Relaxed structures: P-3m1 ZrSe2(0001) on P42/mnm CoF2(100)

5 cells of ZrSe2(0001) on 4 of CoF2(100), with [1-100] along [001]; the film is strained by −2.4% and −3.3% in the plane and +3.1% along its normal. The learned potential PET-MAD placed the film on the substrate, for up to three pairs of terminations. DFT then relaxed up to 6 Å on each side of the interface, with the rest of the substrate held and the rest of the film rigid, and the same atoms of each slab alone.

The strained slab of P-3m1 ZrSe2(0001) alone (40 Se and 20 Zr atoms), relaxed in r2SCAN+rVV10:
60
Lattice="-6.3578 0 0 -3.1789 -9.2633 0 0 0 35.84" pbc="T T F"
Se -3.213 -8.424 6.892
Se -6.392 -6.573 6.892
Se -3.213 -4.722 6.891
Se -6.392 -2.868 6.891
Se -3.214 -1.015 6.891
Zr -7.444 -8.432 8.505
Zr -4.267 -6.58 8.507
Zr -7.445 -4.726 8.506
Zr -4.264 -2.875 8.503
Zr -1.084 -1.021 8.505
Se -5.323 -8.424 10.114
Se -8.5 -6.572 10.114
Se -5.321 -4.719 10.114
Se -2.146 -2.866 10.114
Se -5.323 -1.015 10.113
Se -3.184 -8.429 13.116
Se -6.363 -6.576 13.116
Se -3.184 -4.724 13.116
Se -6.363 -2.871 13.116
Se -3.184 -1.018 13.116
Zr -7.419 -8.429 14.735
Zr -4.24 -6.576 14.735
Zr -7.419 -4.723 14.735
Zr -4.24 -2.871 14.735
Zr -1.062 -1.018 14.735
Se -5.297 -8.429 16.356
Se -8.476 -6.576 16.356
Se -5.297 -4.724 16.356
Se -2.118 -2.871 16.356
Se -5.297 -1.018 16.356
Se -3.184 -8.429 19.503
Se -6.363 -6.576 19.503
Se -3.184 -4.724 19.503
Se -6.363 -2.871 19.503
Se -3.184 -1.018 19.503
Zr -7.419 -8.429 21.123
Zr -4.24 -6.576 21.123
Zr -7.419 -4.723 21.123
Zr -4.24 -2.871 21.123
Zr -1.062 -1.018 21.123
Se -5.297 -8.429 22.743
Se -8.476 -6.576 22.743
Se -5.297 -4.724 22.743
Se -2.118 -2.871 22.743
Se -5.297 -1.018 22.743
Se -3.17 -8.413 25.728
Se -6.349 -6.56 25.728
Se -3.17 -4.708 25.728
Se -6.349 -2.855 25.728
Se -3.17 -1.002 25.728
Zr -7.41 -8.423 27.335
Zr -4.231 -6.57 27.335
Zr -7.41 -4.718 27.335
Zr -4.231 -2.865 27.335
Zr -1.052 -1.012 27.335
Se -5.282 -8.415 28.949
Se -8.46 -6.563 28.949
Se -5.281 -4.71 28.949
Se -2.103 -2.857 28.949
Se -5.282 -1.005 28.949
